Relaxed point defects in La4LiCu3O4Se4 (P-42m)

Each is one defect in a periodic cell, named by the atoms that it adds and removes. Nearby atoms may have rearranged, and its site needn't be the most stable one. Unless it was free, the lattice is the bulk crystal's, which may come from another functional.

La in place of one O atom (Cu12La17Li4O15Se16, charge -3), loosely relaxed in r2SCAN:
64
Lattice="-11.4965 0 0 0 -11.4965 0 -5.7483 -5.7483 8.8569" pbc="T T T"
O -8.613 -2.854 0.028
O -2.819 -2.912 0.003
O -2.795 -0.04 0.041
O -11.432 -11.516 0.058
La -4.259 -10.047 1.213
La -7.132 -7.155 1.175
La -1.482 -7.16 1.204
La -4.265 -4.391 1.184
La -10.055 -4.337 1.214
La -6.785 -1.585 1.247
La -10.113 -9.649 1.343
La -1.409 -1.506 1.267
La -9.427 -12.282 1.41
Se -12.915 -10.014 2.949
Se -6.966 -9.74 2.897
Se -4.275 -7.168 2.901
Se -7.122 -4.375 2.908
Se -4.226 -12.932 3.014
Se -10.088 -7.076 2.996
Se -13.138 -4.504 2.955
Se -10.666 -2.358 3.427
Cu -8.234 -13.322 3.873
Cu -8.833 -10.967 3.915
Li -11.313 -11.582 4.223
Li -6.023 -11.578 4.323
Cu -14.315 -11.4 4.41
Cu -14.354 -8.552 4.429
Cu -8.59 -8.48 4.38
Li -5.716 -5.733 4.397
Cu -5.807 -2.877 4.358
Cu -11.548 -8.591 4.482
Cu -5.638 -8.52 4.501
Cu -14.431 -5.862 4.541
Li -11.557 -5.771 4.495
Cu -8.609 -5.644 4.451
Cu -3.004 -3.062 4.458
Cu -12.021 -3.309 5.064
Se -4.313 -10.078 5.877
Se -10.018 -10.012 5.875
Se -7.163 -7.141 5.915
Se -7.13 -13.053 6.035
Se -13.064 -12.839 5.971
Se -12.946 -7.225 6.01
Se -4.344 -4.378 6
Se -10.064 -4.495 6.067
La -15.841 -7.303 7.42
La -10.054 -13.015 7.516
La -15.798 -12.898 7.542
La -12.929 -10.062 7.59
La -7.176 -10.079 7.578
La -9.943 -7.201 7.562
La -12.968 -15.89 7.74
La -7.134 -15.84 7.657
O -11.35 -8.727 8.73
O -11.453 -14.367 8.837
O -8.622 -14.386 8.84
O -14.353 -14.277 8.779
O -5.784 -14.268 8.808
O -14.352 -11.47 8.829
O -11.462 -11.529 8.763
O -8.631 -11.541 8.76
O -5.757 -11.49 8.838
O -5.782 -8.688 8.815
O -11.363 -5.769 8.831

La in place of one O atom (Cu12La17Li4O15Se16, charge +2, atomic moments summing to 0.7 μB), loosely relaxed in r2SCAN:
64
Lattice="-11.4965 0 0 0 -11.4965 0 -5.7483 -5.7483 8.8569" pbc="T T T"
O -8.623 -11.489 0.045
O -5.743 -11.483 0.033
O -11.485 -5.74 0.032
O -2.871 -5.732 0.044
O -5.727 -2.868 0.046
O -11.49 -8.626 0.051
O -8.61 -8.606 0.085
O -5.747 -8.605 0.082
O -2.893 -8.545 0.058
O -8.608 -5.749 0.086
O -5.74 -5.741 0.104
O -8.545 -2.885 0.059
La -4.27 -10.055 1.243
La -10.063 -4.261 1.234
La -10.032 -10.027 1.281
La -1.421 -7.156 1.337
La -4.26 -4.262 1.253
La -7.164 -1.416 1.339
La -7.187 -7.179 1.395
La -1.523 -1.502 1.651
Se -10.107 -12.903 2.92
Se -7.143 -10.172 2.909
Se -12.902 -10.1 2.918
Se -10.177 -7.139 2.911
Se -4.141 -7.146 2.929
Se -7.146 -4.128 2.929
Se -4.274 -12.921 3.002
Se -12.923 -4.265 3.009
Cu -8.977 -8.985 4.159
Cu -5.411 -8.749 4.317
Li -5.646 -5.64 4.291
Cu -8.754 -5.418 4.275
Cu -8.708 -14.29 4.425
Cu -8.648 -11.523 4.416
Cu -14.295 -8.697 4.401
Cu -11.514 -8.651 4.397
Cu -5.674 -14.365 4.503
Cu -11.434 -14.335 4.502
Cu -14.342 -11.457 4.465
Li -11.493 -11.494 4.487
Li -5.709 -11.484 4.459
Cu -14.367 -5.689 4.513
Li -11.492 -5.703 4.46
Cu -2.978 -2.975 4.496
Se -7.323 -7.323 4.774
Se -12.968 -12.97 5.908
Se -7.18 -12.899 5.874
Se -12.895 -7.201 5.873
Se -10.093 -10.098 5.978
Se -4.25 -10.078 5.961
Se -4.367 -4.375 6.019
Se -10.062 -4.28 5.961
La -7.065 -7.059 7.512
La -7.259 -15.448 7.559
La -7.188 -10.255 7.614
La -15.446 -7.25 7.558
La -10.248 -7.186 7.627
La -12.928 -15.749 7.705
La -15.75 -12.931 7.703
La -10.116 -12.906 7.695
La -12.904 -10.117 7.702
O -8.543 -8.546 8.818
O -5.709 -8.528 8.759
O -8.525 -5.721 8.812

La in place of one O atom (Cu12La17Li4O15Se16, charge +4, atomic moments summing to 0.5 μB), loosely relaxed in r2SCAN:
64
Lattice="-11.4965 0 0 0 -11.4965 0 -5.7483 -5.7483 8.8569" pbc="T T T"
O -5.713 -11.493 0.006
O -8.614 -8.611 0.025
O -5.748 -8.599 0.029
O -11.496 -5.719 0.013
O -8.602 -5.749 0.033
O -2.864 -5.694 0.02
O -8.502 -2.888 0.004
O -5.683 -2.864 0.019
O -2.696 -2.704 0.036
O -5.737 -5.738 0.075
La -10.004 -10.004 1.233
La -4.287 -10.013 1.217
La -10.014 -4.282 1.219
La -7.189 -7.185 1.331
La -1.423 -7.147 1.309
La -4.282 -4.286 1.255
La -7.144 -1.416 1.313
La -1.61 -1.59 2.045
Se -10.101 -12.911 2.901
Se -12.913 -10.095 2.909
Se -7.166 -10.1 2.894
Se -10.108 -7.161 2.891
Se -4.22 -7.163 2.932
Se -7.158 -4.204 2.932
Se -4.344 -12.945 3.066
Se -12.955 -4.334 3.069
Cu -8.936 -8.938 4.175
Cu -5.54 -8.7 4.315
Cu -8.712 -5.524 4.285
Cu -8.687 -14.32 4.382
Cu -8.672 -11.493 4.369
Li -5.746 -11.428 4.443
Cu -11.483 -8.674 4.354
Cu -2.842 -8.683 4.372
Li -11.436 -5.74 4.441
Li -5.745 -5.741 4.351
Cu -11.386 -14.365 4.504
Cu -5.742 -14.405 4.514
Li -11.466 -11.469 4.483
Cu -14.381 -11.39 4.483
Cu -14.402 -5.755 4.513
Cu -3.071 -3.068 4.538
Se -7.384 -7.359 5.271
Se -12.998 -12.994 5.804
Se -7.209 -12.853 5.832
Se -12.848 -7.229 5.825
Se -4.281 -10.051 5.938
Se -10.048 -4.285 5.934
Se -10.083 -10.089 5.967
Se -4.432 -4.44 6.042
La -7.307 -15.327 7.443
La -15.311 -7.303 7.447
La -10.127 -12.874 7.643
La -7.187 -10.217 7.605
La -12.871 -10.132 7.649
La -10.206 -7.192 7.607
La -12.908 -15.755 7.657
La -15.757 -12.913 7.661
La -6.884 -6.895 7.934
O -8.499 -17.152 8.798
O -17.139 -8.519 8.763
O -14.368 -5.767 8.847
O -5.769 -14.379 8.851
O -8.641 -14.258 8.854

La in place of one O atom (Cu12La17Li4O15Se16, charge -2, atomic moments summing to 0.6 μB), loosely relaxed in r2SCAN:
64
Lattice="-11.4965 0 0 0 -11.4965 0 -5.7483 -5.7483 8.8569" pbc="T T T"
O -2.81 -2.912 0.007
O -8.608 -2.811 0.024
O -2.791 -0.038 0.026
O -11.394 -11.521 0.08
La -4.259 -10.045 1.21
La -1.484 -7.163 1.209
La -7.132 -7.148 1.17
La -4.266 -4.396 1.19
La -10.045 -4.342 1.216
La -10.125 -9.626 1.343
La -6.76 -1.596 1.262
La -1.42 -1.495 1.266
La -9.408 -12.281 1.453
Se -7.004 -9.785 2.834
Se -12.917 -10.013 2.947
Se -4.297 -7.19 2.911
Se -7.126 -4.36 2.925
Se -4.232 -12.935 3.013
Se -10.079 -7.073 3.004
Se -13.133 -4.492 2.982
Se -10.673 -2.341 3.422
Cu -8.225 -13.336 3.888
Cu -8.85 -10.977 3.942
Li -11.335 -11.58 4.252
Li -6.032 -11.575 4.323
Cu -14.319 -11.407 4.411
Cu -2.865 -8.594 4.415
Cu -8.581 -8.496 4.369
Li -5.728 -5.737 4.391
Cu -5.795 -2.879 4.395
Cu -11.513 -8.612 4.483
Cu -5.696 -8.56 4.463
Cu -2.943 -5.876 4.517
Li -11.549 -5.778 4.486
Cu -8.61 -5.632 4.46
Cu -2.986 -3.017 4.476
Cu -12.002 -3.305 5.053
Se -4.334 -10.072 5.868
Se -10.014 -10.02 5.893
Se -7.164 -7.152 5.906
Se -7.128 -13.044 6.043
Se -13.077 -12.859 5.97
Se -12.951 -7.239 5.979
Se -4.332 -4.384 5.989
Se -10.08 -4.495 6.065
La -15.852 -7.31 7.387
La -10.044 -13.008 7.512
La -15.803 -12.893 7.541
La -12.924 -10.055 7.582
La -7.177 -10.08 7.588
La -9.943 -7.202 7.558
La -12.954 -15.869 7.734
La -7.127 -15.837 7.654
O -11.349 -8.727 8.735
O -11.456 -14.367 8.819
O -8.619 -14.387 8.837
O -14.355 -14.274 8.784
O -5.788 -14.265 8.81
O -14.351 -11.455 8.82
O -11.464 -11.526 8.757
O -8.628 -11.538 8.777
O -5.758 -11.477 8.849
O -5.734 -8.644 8.813
O -11.376 -5.768 8.832

La in place of one Se atom (Cu12La17Li4O16Se15, charge +1, atomic moments summing to 1.2 μB), relaxed in r2SCAN:
64
Lattice="-11.4965 0 0 0 -11.4965 0 -5.7483 -5.7483 8.8569" pbc="T T T"
O -8.622 -11.495 0.007
O -11.497 -8.624 0.011
O -8.626 -8.622 0.013
O -5.76 -8.62 0.021
O -2.862 -8.631 0.028
O -11.427 -5.76 0.042
O -8.621 -5.759 0.015
O -8.63 -2.858 0.03
O -0.007 -0.005 0.007
O -5.757 -11.424 0.051
O -2.864 -11.43 0.06
O -11.431 -2.857 0.064
La -7.173 -7.167 1.199
La -1.449 -7.159 1.19
La -1.458 -1.455 1.224
La -7.168 -1.448 1.195
La -10.068 -10.059 1.29
La -4.305 -10.002 1.338
La -10.004 -4.307 1.335
La -4.307 -4.298 1.26
Se -10.048 -12.979 2.938
Se -4.325 -12.972 2.907
Se -12.983 -10.051 2.939
Se -7.178 -10.04 2.917
Se -10.037 -7.147 2.898
Se -4.318 -7.139 2.91
Se -12.979 -4.321 2.909
Se -7.132 -4.323 2.905
Cu -9.088 -9.067 4.226
Cu -2.861 -11.57 4.381
Li -5.778 -11.512 4.385
Li -11.45 -11.447 4.394
Cu -5.764 -8.611 4.386
Cu -14.334 -8.52 4.378
Cu -14.372 -5.753 4.442
Li -11.505 -5.777 4.381
Cu -8.608 -5.759 4.393
Li -5.785 -5.791 4.448
Cu -11.565 -2.863 4.376
Cu -8.513 -2.857 4.361
Cu -5.742 -2.882 4.432
Cu -2.898 -2.888 4.422
Cu -8.745 -11.485 4.491
Cu -11.481 -8.739 4.502
Se -4.286 -10.047 5.802
Se -7.303 -7.307 5.841
Se -10.049 -4.288 5.805
Se -12.949 -12.953 5.874
Se -7.178 -12.93 5.884
Se -12.908 -7.182 5.892
Se -4.328 -4.337 5.906
La -9.897 -9.89 6.928
La -12.974 -15.779 7.641
La -7.153 -15.793 7.643
La -10.047 -13.136 7.562
La -15.785 -12.978 7.639
La -13.134 -10.052 7.561
La -6.871 -10.052 7.627
La -15.791 -7.152 7.645
La -10.055 -6.874 7.636
O -11.411 -11.412 8.604
O -8.616 -11.44 8.628
O -11.432 -8.624 8.645
O -8.631 -8.625 8.729

La in place of one Se atom (Cu12La17Li4O16Se15, charge +3), loosely relaxed in r2SCAN:
64
Lattice="-11.4965 0 0 0 -11.4965 0 -5.7483 -5.7483 8.8569" pbc="T T T"
O -11.495 -11.494 0.014
O -8.617 -11.494 0.006
O -5.74 -11.453 0.022
O -2.864 -11.462 0.03
O -5.746 -8.659 0.016
O -2.863 -8.666 0.017
O -11.495 -8.62 0.004
O -11.456 -5.743 0.014
O -8.654 -5.741 0.016
O -11.457 -2.858 0.034
O -8.664 -2.865 0.03
La -7.183 -7.18 1.178
La -1.446 -7.171 1.168
La -7.178 -1.441 1.178
La -1.441 -1.437 1.196
La -10.05 -10.042 1.3
La -4.3 -10.046 1.342
La -10.048 -4.307 1.342
La -4.294 -4.255 1.527
Se -4.317 -12.974 2.908
Se -7.202 -10.031 2.932
Se -10.033 -7.187 2.935
Se -4.315 -7.117 2.859
Se -12.988 -4.308 2.905
Se -7.125 -4.32 2.872
Se -10.017 -12.942 2.975
Se -12.95 -10.015 2.974
Li -11.464 -11.455 4.339
Cu -5.785 -14.356 4.422
Cu -14.335 -14.32 4.435
Cu -14.331 -11.565 4.374
Li -5.799 -11.514 4.372
Cu -5.756 -8.596 4.355
Cu -2.896 -8.494 4.364
Cu -14.364 -5.789 4.441
Li -11.523 -5.796 4.365
Cu -8.594 -5.764 4.373
Li -5.769 -5.778 4.435
Cu -8.501 -2.903 4.364
Cu -11.563 -2.84 4.364
Cu -8.736 -11.355 4.487
Cu -8.917 -8.913 4.535
Cu -11.352 -8.734 4.518
Se -4.297 -10.051 5.763
Se -7.248 -7.26 5.823
Se -10.059 -4.307 5.765
Se -12.897 -12.902 5.886
Se -7.227 -12.911 5.88
Se -12.902 -7.226 5.879
Se -4.3 -4.302 5.863
La -10.021 -10.064 7.274
La -12.991 -15.806 7.625
La -7.126 -15.813 7.628
La -10.043 -13.279 7.561
La -15.8 -12.985 7.625
La -13.261 -10.033 7.569
La -6.847 -10.036 7.567
La -15.802 -7.126 7.635
La -10.049 -6.869 7.572
O -11.431 -11.431 8.539
O -8.658 -11.443 8.568
O -11.431 -8.67 8.61
O -8.678 -8.681 8.626
O -14.37 -14.365 8.851

La in place of one Se atom (Cu12La17Li4O16Se15, charge +5), loosely relaxed in r2SCAN:
64
Lattice="-11.4965 0 0 0 -11.4965 0 -5.7483 -5.7483 8.8569" pbc="T T T"
O -11.504 -11.506 0.037
O -8.619 -11.505 0.035
O -5.748 -8.651 0.046
O -2.881 -8.661 0.044
O -11.501 -8.62 0.032
O -8.62 -8.617 0.038
O -8.65 -5.743 0.045
O -2.878 -11.461 0.069
O -5.753 -11.447 0.059
O -11.45 -5.75 0.056
O -11.454 -2.875 0.075
O -8.661 -2.879 0.053
La -7.164 -7.162 1.16
La -1.467 -7.171 1.16
La -7.171 -1.462 1.178
La -1.458 -1.459 1.198
La -10.062 -10.055 1.309
La -4.313 -10.046 1.378
La -10.046 -4.314 1.385
La -4.305 -4.263 1.483
Se -4.323 -12.992 2.897
Se -4.333 -7.119 2.865
Se -13.01 -4.321 2.895
Se -7.126 -4.337 2.874
Se -10.07 -12.95 3.009
Se -12.961 -10.068 3.004
Se -7.261 -10.094 3.038
Se -10.099 -7.251 3.027
Cu -8.323 -8.315 4.203
Cu -8.401 -11.827 4.257
Li -11.669 -11.663 4.262
Cu -11.828 -8.4 4.252
Cu -14.338 -14.332 4.436
Cu -2.891 -11.616 4.402
Li -5.725 -11.548 4.419
Cu -5.718 -8.576 4.384
Cu -2.949 -8.459 4.381
Li -11.558 -5.728 4.413
Cu -8.581 -5.721 4.389
Cu -11.616 -2.894 4.397
Cu -8.468 -2.948 4.379
Cu -5.76 -2.879 4.432
Cu -14.375 -5.773 4.456
Li -5.756 -5.763 4.453
Se -4.286 -10.045 5.77
Se -10.053 -4.3 5.768
Se -7.177 -12.95 5.949
Se -12.909 -12.912 5.927
Se -4.29 -4.297 5.88
Se -12.939 -7.186 5.956
Se -7.202 -7.202 5.95
La -10.019 -10.048 7.146
La -13.001 -15.801 7.646
La -10.052 -13.293 7.556
La -15.794 -13.001 7.642
La -6.804 -10.05 7.588
La -13.271 -10.041 7.567
La -10.064 -6.826 7.6
La -7.125 -15.814 7.655
La -15.804 -7.129 7.654
O -11.382 -11.385 8.461
O -8.692 -11.405 8.455
O -11.403 -8.693 8.526
O -8.711 -8.717 8.535

La in place of one Se atom (Cu12La17Li4O16Se15, charge -1, atomic moments summing to 1.3 μB), loosely relaxed in r2SCAN:
64
Lattice="-11.4965 0 0 0 -11.4965 0 -5.7483 -5.7483 8.8569" pbc="T T T"
O -11.496 -11.494 0.018
O -8.638 -11.466 0.012
O -2.871 -11.46 0.012
O -5.77 -11.43 0.013
O -11.472 -8.632 0.021
O -8.617 -8.612 0
O -2.842 -8.648 0.028
O -11.43 -5.759 0.014
O -11.463 -2.865 0.014
O -8.649 -2.831 0.02
La -7.158 -7.156 1.181
La -1.424 -7.17 1.205
La -1.467 -1.465 1.182
La -7.179 -1.418 1.202
La -10.052 -10.048 1.302
La -4.308 -10.021 1.298
La -10.03 -4.305 1.294
La -4.303 -4.297 1.256
Se -10.034 -13.001 2.897
Se -4.302 -12.954 2.886
Se -13.009 -10.053 2.893
Se -7.128 -10.009 2.877
Se -10.004 -7.111 2.875
Se -4.306 -7.135 2.905
Se -12.96 -4.294 2.898
Se -7.13 -4.311 2.897
Cu -9.263 -9.276 4.215
Cu -8.538 -14.312 4.363
Cu -2.846 -11.555 4.371
Li -5.805 -11.506 4.372
Li -11.356 -11.347 4.39
Cu -5.773 -8.6 4.383
Cu -14.286 -8.547 4.363
Li -11.499 -5.801 4.374
Cu -8.588 -5.755 4.384
Li -5.765 -5.77 4.438
Cu -2.902 -5.677 4.389
Cu -5.668 -2.906 4.382
Cu -2.885 -2.868 4.421
Cu -11.529 -2.84 4.37
Cu -8.785 -11.598 4.799
Cu -11.576 -8.759 4.771
Se -4.287 -10.048 5.793
Se -10.045 -4.289 5.802
Se -7.042 -13.066 5.898
Se -12.911 -12.915 5.857
Se -7.234 -7.234 5.863
Se -13.048 -7.054 5.902
Se -4.31 -4.318 5.909
La -9.99 -9.977 6.954
La -12.971 -15.776 7.628
La -7.144 -15.803 7.643
La -9.998 -13.115 7.562
La -15.782 -12.969 7.633
La -6.936 -10.091 7.571
La -13.118 -10.004 7.565
La -15.806 -7.144 7.635
La -10.088 -6.94 7.58
O -8.572 -11.491 8.725
O -11.429 -11.428 8.651
O -11.488 -8.582 8.737
O -8.648 -8.644 8.717
O -11.497 -14.367 8.85
O -14.366 -11.492 8.847

La in place of one Se atom (Cu12La17Li4O16Se15, charge -3, atomic moments summing to 1.1 μB), loosely relaxed in r2SCAN:
64
Lattice="-11.4965 0 0 0 -11.4965 0 -5.7483 -5.7483 8.8569" pbc="T T T"
O -11.445 -5.822 0.004
O -11.476 -0.035 0.019
O -2.784 -8.76 0.071
O -11.442 -8.706 0.059
La -4.266 -10.169 1.243
La -7.167 -7.22 1.194
La -1.399 -7.231 1.227
La -4.314 -4.376 1.198
La -7.195 -1.523 1.185
La -1.429 -1.548 1.164
La -10.016 -10.113 1.33
La -10.05 -4.323 1.267
Se -6.971 -10.075 2.634
Se -10.09 -13.053 2.678
Se -9.99 -7.049 2.703
Se -4.312 -13.022 2.842
Se -13.036 -10.125 2.885
Se -4.313 -7.233 2.878
Se -12.997 -4.356 2.856
Se -7.132 -4.372 2.892
Li -11.509 -11.571 4.249
Cu -2.913 -5.728 4.327
Cu -5.68 -2.994 4.34
Cu -2.894 -11.654 4.367
Li -5.877 -11.595 4.384
Cu -5.811 -8.686 4.436
Cu -2.95 -8.638 4.394
Li -11.476 -5.834 4.383
Cu -8.568 -5.814 4.419
Li -5.709 -5.766 4.376
Cu -2.948 -2.97 4.375
Cu -8.099 -10.002 4.648
Cu -9.651 -8.198 4.71
Cu -11.885 -8.995 4.787
Cu -10.793 -13.879 4.86
Cu -9.035 -12.207 4.927
Se -12.979 -13.054 5.819
Se -4.301 -10.154 5.813
Se -6.969 -13.187 5.926
Se -13.11 -7.125 5.875
Se -7.049 -7.124 5.89
Se -10.027 -4.417 5.87
Se -4.281 -4.378 5.913
La -10.058 -10.285 6.628
La -12.939 -15.859 7.602
La -7.121 -15.869 7.606
La -15.792 -13.048 7.621
La -7.009 -10.161 7.551
La -13.109 -10.126 7.59
La -15.811 -7.184 7.611
La -10.063 -7.124 7.568
La -9.993 -13.216 7.709
O -8.675 -8.765 8.642
O -11.52 -8.692 8.731
O -11.495 -14.488 8.848
O -14.351 -14.442 8.847
O -14.385 -11.553 8.829
O -8.585 -11.594 8.758
O -11.477 -11.549 8.767
O -14.403 -8.661 8.817
O -5.738 -8.674 8.792
O -11.508 -5.816 8.829
O -8.582 -5.84 8.837
O -14.367 -5.781 8.852

La in place of one Se atom (Cu12La17Li4O16Se15, charge +2, atomic moments summing to 0.6 μB), loosely relaxed in r2SCAN:
64
Lattice="-11.4965 0 0 0 -11.4965 0 -5.7483 -5.7483 8.8569" pbc="T T T"
O -11.501 -11.5 0.009
O -8.619 -11.492 -0.001
O -2.868 -11.455 0.039
O -5.748 -11.441 0.032
O -2.86 -8.655 0.03
O -11.494 -8.622 0.005
O -8.621 -8.617 0.006
O -5.757 -8.632 0.026
O -11.442 -5.752 0.027
O -8.633 -5.753 0.023
O -11.449 -2.863 0.044
O -8.651 -2.858 0.033
La -7.176 -7.176 1.192
La -1.451 -7.166 1.183
La -7.174 -1.442 1.187
La -1.453 -1.449 1.205
La -10.059 -10.053 1.289
La -4.304 -10.028 1.332
La -10.03 -4.307 1.335
La -4.306 -4.284 1.407
Se -10.032 -12.963 2.948
Se -4.319 -12.976 2.907
Se -12.969 -10.033 2.944
Se -7.195 -10.042 2.928
Se -10.036 -7.177 2.928
Se -4.318 -7.128 2.888
Se -12.982 -4.313 2.905
Se -7.129 -4.322 2.886
Li -11.438 -11.432 4.347
Cu -14.351 -14.344 4.431
Cu -2.845 -11.563 4.376
Li -5.785 -11.515 4.383
Cu -9.019 -9.013 4.364
Cu -5.764 -8.605 4.37
Cu -2.854 -8.517 4.368
Cu -14.371 -5.759 4.439
Li -11.516 -5.783 4.377
Cu -8.601 -5.761 4.385
Li -5.778 -5.782 4.447
Cu -8.513 -2.862 4.36
Cu -5.769 -2.875 4.424
Cu -11.559 -2.848 4.373
Cu -8.728 -11.436 4.504
Cu -11.433 -8.736 4.532
Se -4.293 -10.047 5.781
Se -7.273 -7.281 5.83
Se -10.051 -4.296 5.783
Se -12.904 -12.906 5.877
Se -7.198 -12.929 5.887
Se -12.918 -7.196 5.885
Se -4.306 -4.306 5.882
La -9.969 -9.985 7.101
La -12.974 -15.789 7.635
La -7.144 -15.807 7.637
La -10.035 -13.206 7.565
La -15.792 -12.979 7.635
La -13.202 -10.034 7.571
La -6.872 -10.049 7.6
La -15.802 -7.142 7.637
La -10.058 -6.891 7.597
O -11.395 -11.391 8.543
O -8.64 -11.444 8.611
O -11.438 -8.649 8.641
O -8.654 -8.66 8.674

La in place of one Se atom (Cu12La17Li4O16Se15, charge +4, atomic moments summing to 0.5 μB), loosely relaxed in r2SCAN:
64
Lattice="-11.4965 0 0 0 -11.4965 0 -5.7483 -5.7483 8.8569" pbc="T T T"
O -2.864 -11.458 0.05
O -5.747 -11.447 0.045
O -5.751 -8.657 0.046
O -2.865 -8.667 0.035
O -8.619 -8.615 0.006
O -0.005 -8.619 0.002
O -11.447 -5.745 0.04
O -8.652 -5.745 0.045
O -8.664 -2.865 0.045
O -8.617 -0.004 0.002
O -0.009 -0.007 0.003
O -11.451 -2.859 0.056
La -7.176 -7.175 1.186
La -1.454 -7.166 1.169
La -7.175 -1.446 1.181
La -1.449 -1.446 1.201
La -10.06 -10.052 1.275
La -4.297 -10.046 1.356
La -10.045 -4.302 1.359
La -4.3 -4.256 1.512
Se -4.318 -12.973 2.913
Se -4.321 -7.119 2.867
Se -12.989 -4.311 2.907
Se -7.129 -4.322 2.878
Se -10.029 -12.932 2.993
Se -12.942 -10.019 2.992
Se -7.228 -10.041 2.97
Se -10.044 -7.218 2.968
Li -11.506 -11.496 4.323
Cu -5.778 -14.363 4.424
Cu -14.326 -14.318 4.432
Cu -2.846 -11.575 4.385
Cu -8.59 -11.488 4.39
Li -5.765 -11.519 4.393
Cu -8.867 -8.866 4.446
Cu -11.473 -8.596 4.406
Cu -5.734 -8.586 4.358
Cu -2.898 -8.477 4.363
Cu -14.369 -5.783 4.447
Li -11.531 -5.766 4.384
Li -5.78 -5.786 4.443
Cu -8.587 -5.74 4.368
Cu -11.574 -2.851 4.378
Cu -8.492 -2.897 4.359
Se -4.286 -10.043 5.768
Se -7.296 -7.301 5.815
Se -10.053 -4.301 5.767
Se -12.893 -12.895 5.895
Se -7.224 -12.913 5.895
Se -12.901 -7.223 5.899
Se -4.301 -4.304 5.863
La -10.01 -10.054 7.218
La -12.986 -15.8 7.631
La -7.136 -15.81 7.628
La -10.052 -13.293 7.576
La -15.795 -12.984 7.63
La -13.269 -10.039 7.583
La -6.821 -10.04 7.586
La -15.801 -7.136 7.633
La -10.056 -6.848 7.594
O -11.41 -11.414 8.507
O -8.668 -11.43 8.52
O -11.419 -8.68 8.579
O -8.687 -8.694 8.599

La in place of one Se atom (Cu12La17Li4O16Se15, charge -2, atomic moments summing to 1.8 μB), loosely relaxed in r2SCAN:
64
Lattice="-11.4965 0 0 0 -11.4965 0 -5.7483 -5.7483 8.8569" pbc="T T T"
O -11.476 -11.477 0.035
O -8.622 -11.456 0.034
O -5.737 -8.666 0.004
O -2.822 -8.678 0.008
O -11.46 -8.628 0.025
O -8.607 -8.622 0.004
O -8.644 -5.762 0.009
O -8.664 -2.827 0.04
La -7.157 -7.179 1.213
La -1.432 -7.176 1.192
La -4.305 -4.323 1.24
La -1.464 -1.471 1.151
La -7.161 -1.423 1.203
La -4.293 -10.086 1.259
La -10.022 -10.037 1.335
La -10.057 -4.305 1.28
Se -10.066 -12.992 2.848
Se -9.966 -7.11 2.846
Se -4.273 -12.974 2.893
Se -13.029 -10.067 2.856
Se -7.041 -10.067 2.868
Se -4.279 -7.137 2.899
Se -12.928 -4.29 2.886
Se -7.147 -4.288 2.915
Li -11.349 -11.353 4.345
Cu -14.302 -14.324 4.417
Cu -8.595 -14.222 4.352
Cu -14.307 -11.56 4.389
Li -5.752 -11.523 4.375
Cu -9.467 -8.971 4.437
Cu -5.725 -8.605 4.377
Cu -2.875 -8.604 4.374
Li -11.489 -5.858 4.374
Cu -8.549 -5.835 4.408
Li -5.696 -5.703 4.413
Cu -2.909 -5.616 4.356
Cu -5.714 -2.872 4.392
Cu -11.495 -2.845 4.375
Cu -8.694 -11.303 4.658
Cu -11.838 -8.906 4.938
Se -4.28 -10.087 5.83
Se -10.023 -4.317 5.784
Se -7.102 -13.001 5.88
Se -12.847 -12.903 5.879
Se -7.048 -7.123 5.879
Se -13.123 -7.008 5.896
Se -4.282 -4.229 5.896
La -10.115 -10.099 6.955
La -6.989 -10.068 7.513
La -10.065 -7.032 7.492
La -12.963 -15.793 7.628
La -7.114 -15.819 7.623
La -10.005 -13.167 7.581
La -15.783 -12.968 7.643
La -13.123 -10.018 7.619
La -15.803 -7.128 7.642
O -8.588 -11.529 8.733
O -8.65 -8.667 8.652
O -17.206 -11.506 8.846
O -11.471 -11.506 8.791
O -17.224 -8.615 8.841
O -11.5 -8.613 8.766
O -8.603 -5.752 8.81
O -11.496 -5.73 8.817

La in place of one Li atom (Cu12La17Li3O16Se16, charge +2), loosely relaxed in r2SCAN:
64
Lattice="-11.4965 0 0 0 -11.4965 0 -5.7483 -5.7483 8.8569" pbc="T T T"
O -11.495 -11.494 0.043
O -8.619 -11.504 0.017
O -2.871 -11.486 0.018
O -11.502 -8.621 0.016
O -2.877 -8.614 0.012
O -11.485 -2.873 0.016
O -8.619 -2.875 0.001
La -10.023 -10.022 1.177
La -4.34 -10.044 1.227
La -7.177 -7.177 1.199
La -1.445 -7.15 1.224
La -10.045 -4.336 1.22
La -4.312 -4.315 1.199
La -1.469 -1.47 1.18
La -7.156 -1.449 1.219
Se -9.87 -13.114 2.915
Se -4.332 -12.941 2.92
Se -7.167 -10.042 2.927
Se -13.123 -9.867 2.922
Se -10.05 -7.163 2.924
Se -4.34 -7.149 2.901
Se -12.943 -4.319 2.931
Se -7.157 -4.338 2.903
Cu -8.437 -8.428 4.311
Cu -3.067 -3.049 4.313
Cu -8.412 -11.47 4.441
Li -5.747 -11.495 4.424
Cu -5.74 -8.584 4.435
Cu -11.474 -8.409 4.447
Li -11.495 -5.745 4.427
Cu -8.586 -5.743 4.431
Li -5.746 -5.746 4.421
Cu -2.909 -5.745 4.434
Cu -11.468 -3.079 4.411
Cu -5.754 -2.907 4.429
La -11.498 -11.493 4.46
Cu -3.084 -11.543 4.459
Cu -3.042 -8.442 4.508
Cu -8.466 -3.037 4.498
Se -13.142 -13.163 5.919
Se -7.173 -12.948 5.912
Se -4.317 -10.044 5.911
Se -9.838 -9.838 5.919
Se -12.946 -7.169 5.917
Se -7.147 -7.15 5.937
Se -10.039 -4.325 5.921
Se -4.345 -4.343 5.937
La -12.945 -15.84 7.638
La -7.175 -15.814 7.65
La -15.838 -12.948 7.638
La -7.149 -10.044 7.636
La -15.81 -7.178 7.646
La -10.038 -7.153 7.64
La -10.012 -12.976 7.679
La -12.97 -10.018 7.677
O -14.375 -14.374 8.845
O -11.499 -14.372 8.837
O -14.371 -11.5 8.832
O -11.495 -11.494 8.793
O -8.616 -11.489 8.835
O -11.487 -8.618 8.833
O -8.612 -8.614 8.846
O -17.242 -11.492 8.854
O -11.494 -5.747 8.856
